Relaxed structures from a DFT study of H on O's site in a stack of monoclinic ZrO2(010) between TiN(001) electrodes with 5.5 more O per nm²

They can include metastable forms and reference structures, such as a clean host or a free molecule. Learned potentials proposed many of the starting structures, and made any amorphous part.

A periodic cell (N60O124Ti60Zr56), relaxed in r2SCAN:
300
Lattice="10.6607 0 0 3.6445 10.1684 0 0.5174 -0.2549 30.6042" pbc="T T T"
Ti 5.757 7.648 0.031
N 11.171 2.221 0.124
N 11.89 6.356 0.143
Ti 9.797 6.618 0.061
N 6.042 9.813 0.115
N 8.871 0.385 0.195
N 4.772 1.259 0.161
N 7.135 2.997 0.167
N 2.981 3.836 0.206
N 9.494 4.657 0.248
N 5.335 5.58 0.197
N 7.779 7.194 0.238
N 3.606 8.087 0.197
N 10.153 8.904 0.225
N 0.285 0.035 2.227
Ti 8.903 0.456 2.2
N 6.803 0.871 2.199
Ti 4.714 1.298 2.193
N 2.656 1.713 2.213
Ti 11.246 2.111 2.153
N 9.178 2.545 2.2
Ti 7.127 2.967 2.217
N 5.037 3.413 2.177
Ti 2.953 3.777 2.236
N 11.575 4.245 2.176
N 7.418 5.091 2.224
N 3.287 5.972 2.197
Ti 11.898 6.355 2.246
N 9.825 6.77 2.212
N 5.683 7.67 2.193
Ti 3.606 8.147 2.212
N 12.199 8.493 2.189
N 8.07 9.337 2.177
Ti 5.975 9.845 2.179
Ti 9.499 4.618 2.255
Ti 5.336 5.524 2.261
Ti 7.758 7.202 2.274
Ti 10.15 8.939 2.262
N 8.863 0.444 4.344
Ti 6.798 0.867 4.345
N 4.723 1.28 4.322
N 11.243 2.13 4.313
Ti 9.182 2.542 4.338
N 7.112 2.974 4.331
Ti 5.032 3.383 4.329
N 2.966 3.825 4.324
Ti 11.565 4.233 4.318
N 9.493 4.655 4.35
Ti 7.419 5.075 4.343
N 5.352 5.527 4.324
N 11.875 6.365 4.32
Ti 9.805 6.775 4.335
Ti 5.668 7.664 4.296
N 3.601 8.08 4.329
Ti 12.194 8.499 4.342
N 10.122 8.907 4.335
Ti 8.057 9.349 4.317
N 5.984 9.763 4.315
Ti 0.267 0.031 4.383
Ti 2.651 1.703 4.367
Ti 3.276 5.957 4.352
N 7.734 7.21 4.352
Ti 4.727 1.259 6.431
Ti 11.216 2.147 6.449
Ti 7.122 2.959 6.445
Ti 2.947 3.811 6.412
Ti 9.474 4.621 6.45
Ti 5.373 5.545 6.399
Ti 11.839 6.361 6.403
Ti 7.683 7.212 6.433
N 5.658 7.642 6.433
Ti 3.636 8.079 6.437
Ti 10.112 8.903 6.415
N 0.255 0.014 6.521
Ti 8.844 0.469 6.471
N 6.784 0.854 6.489
N 2.649 1.702 6.482
N 9.172 2.545 6.491
N 5.028 3.383 6.465
N 11.555 4.245 6.501
N 7.414 5.082 6.479
N 3.275 5.954 6.451
N 9.781 6.769 6.481
N 12.191 8.488 6.491
N 8.046 9.317 6.465
Ti 5.982 9.72 6.457
N 11.258 2.116 8.437
N 5.339 5.454 8.404
N 11.839 6.378 8.421
N 10.117 8.845 8.445
N 4.713 1.286 8.488
N 7.099 2.95 8.514
N 2.958 3.824 8.494
N 9.447 4.638 8.488
Ti 3.311 5.994 8.47
N 5.978 9.795 8.463
N 8.832 0.473 8.567
Ti 2.643 1.66 8.642
Ti 4.977 3.398 8.617
N 7.655 7.199 8.568
N 3.637 8.067 8.57
Ti 0.242 0.03 8.685
Ti 6.787 0.918 8.706
Ti 7.341 5.073 8.733
Ti 9.794 6.732 8.654
Ti 12.115 8.44 8.678
Ti 8.096 9.241 8.676
Ti 11.62 4.268 8.847
Ti 9.288 2.626 9.034
Ti 5.596 7.634 9.203
O 10.684 3.503 10.431
O 2.738 6.005 10.427
O 9.94 6.422 10.52
O 8.383 9.306 10.456
O 10.603 0.541 10.593
O 6.808 0.861 10.588
O 2.505 1.595 10.602
O 4.965 3.42 10.553
O 7.44 4.879 10.574
O 12.426 4.954 10.648
O 5.103 6.401 10.644
O 11.938 8.592 10.571
O 5.817 8.757 10.759
O 8.569 2.511 10.925
Zr 8.729 0.292 11.48
Zr 3.524 0.075 11.647
Zr 9.164 4.652 11.559
Zr 3.733 4.702 11.667
Zr 6.465 2.589 11.802
Zr 11.499 2.092 11.87
Zr 10.803 7.51 12.069
Zr 5.435 7.462 12.282
O 4.779 1.373 12.614
O 10.044 1.144 12.934
O 2.48 3.6 12.939
O 9.292 6.2 12.928
O 3.883 6.236 12.985
O 10.474 3.637 13.072
O 5.165 3.806 13.114
O 7.791 3.758 13.087
O 12.204 8.921 13.062
O 2.118 1.05 13.182
O 7.449 1.19 13.154
O 9.633 8.725 13.174
O 6.93 8.828 13.169
O 11.88 6.334 13.288
O 4.245 8.751 13.307
O 6.611 6.295 13.414
Zr 3.726 2.37 14.106
Zr 9.003 2.391 14.179
Zr 8.214 7.425 14.167
Zr 13.433 7.528 14.178
Zr 6.375 4.662 14.638
Zr 11.68 4.659 14.565
Zr 10.806 9.755 14.592
Zr 5.474 9.721 14.681
O 3.541 0.687 15.309
O 2.654 5.766 15.349
O 8.812 0.699 15.377
O 8.029 5.764 15.423
O 2.222 3.264 15.642
O 4.89 3.281 15.641
O 7.565 3.256 15.723
O 10.234 3.298 15.652
O 9.368 8.377 15.703
O 12.008 8.368 15.69
O 4.004 8.362 15.768
O 6.69 8.361 15.755
O 0.847 0.705 16.019
O 6.163 0.711 15.976
O 5.353 5.762 16.041
O 10.699 5.76 15.995
Zr 3.646 4.67 16.742
Zr 8.999 4.653 16.792
Zr 8.125 9.744 16.772
Zr 13.44 9.763 16.791
Zr 6.268 2.374 17.213
Zr 11.617 2.395 17.204
Zr 5.414 7.459 17.237
Zr 10.754 7.456 17.21
O 4.553 1.288 17.921
O 9.894 1.31 17.933
O 3.703 6.364 17.936
O 9.061 6.369 17.943
O 2.38 3.754 18.231
O 5.045 3.755 18.321
O 7.711 3.753 18.275
O 10.386 3.766 18.326
O 6.857 8.84 18.278
O 9.52 8.85 18.328
O 12.182 8.836 18.25
O 4.183 8.853 18.36
O 1.878 1.284 18.653
O 7.205 1.277 18.656
O 6.36 6.362 18.687
O 11.693 6.368 18.67
Zr 3.593 2.36 19.37
Zr 8.926 2.36 19.383
Zr 8.078 7.439 19.383
Zr 13.413 7.445 19.382
Zr 6.301 4.642 19.83
Zr 11.631 4.655 19.826
Zr 5.449 9.734 19.835
Zr 10.772 9.731 19.827
O 3.53 0.636 20.524
O 8.851 0.635 20.523
O 2.701 5.713 20.522
O 8.03 5.708 20.527
O 2.185 3.249 20.926
O 4.853 3.24 20.867
O 10.175 3.251 20.866
O 4.006 8.32 20.887
O 6.665 8.328 20.944
O 9.334 8.324 20.873
O 11.996 8.329 20.927
O 7.517 3.248 20.965
O 0.827 0.641 21.263
O 6.187 0.623 21.286
O 5.362 5.7 21.305
O 10.678 5.708 21.292
Zr 3.624 4.618 21.995
Zr 8.948 4.618 22.013
Zr 8.09 9.702 21.996
Zr 13.43 9.712 21.988
Zr 6.233 2.356 22.433
Zr 11.552 2.372 22.419
Zr 5.387 7.424 22.444
Zr 10.709 7.436 22.419
O 4.521 1.248 23.134
O 3.655 6.332 23.143
O 8.973 6.348 23.143
O 9.835 1.254 23.176
O 2.337 3.745 23.482
O 7.688 3.733 23.542
O 10.342 3.743 23.533
O 4.125 8.8 23.519
O 6.803 8.79 23.487
O 9.466 8.808 23.524
O 12.13 8.816 23.464
O 5.013 3.725 23.551
O 1.843 1.252 23.801
O 7.185 1.283 23.878
O 6.291 6.32 23.939
O 11.649 6.332 23.877
Zr 3.541 2.325 24.568
Zr 8.914 2.341 24.638
Zr 8.001 7.378 24.602
Zr 13.33 7.379 24.578
Zr 5.328 9.744 25.014
Zr 10.704 9.732 24.977
Zr 6.293 4.579 25.105
Zr 11.615 4.638 25.081
O 3.35 0.632 25.716
O 7.938 5.734 25.842
O 8.661 0.705 25.878
O 2.636 5.688 25.865
O 3.855 8.308 26.039
O 4.836 3.135 26.076
O 2.189 3.173 26.137
O 10.22 3.295 26.055
O 9.227 8.31 26.076
O 11.896 8.384 26.091
O 6.504 8.361 26.205
O 5.899 0.569 26.334
O 11.25 0.673 26.307
O 7.528 3.245 26.303
O 10.585 5.846 26.414
O 5.206 5.592 26.48
Zr 7.919 9.689 27.179
Zr 13.315 9.655 27.237
Zr 3.602 4.404 27.282
Zr 9.078 4.674 27.286
Zr 5.126 7.332 27.511
Zr 6.211 2.147 27.567
Zr 11.541 2.25 27.634
Zr 10.58 7.633 27.591
O 4.414 1.136 28.375
O 4.197 8.908 28.468
O 9.999 3.285 28.578
O 2.025 3.781 28.633
O 12.235 8.37 28.642
O 2.055 0.807 28.672
O 7.391 0.947 28.698
O 10.18 0.956 28.694
O 5.219 3.509 28.708
O 3.851 5.991 28.654
O 9.094 8.758 28.665
O 7.729 4.767 28.763
O 10.08 6.147 28.806
O 6.535 7.529 28.826
Ti 0.719 -0.137 29.971
Ti 3.313 1.205 30.055
Ti 9.74 2.345 30.246
Ti 7.316 0.721 30.49
Ti 12.227 3.972 30.521
Ti 7.894 4.837 30.525
Ti 3.813 5.86 30.534
Ti 5.45 3.303 30.597
Ti 12.618 8.272 30.566
Ti 8.739 8.966 30.56
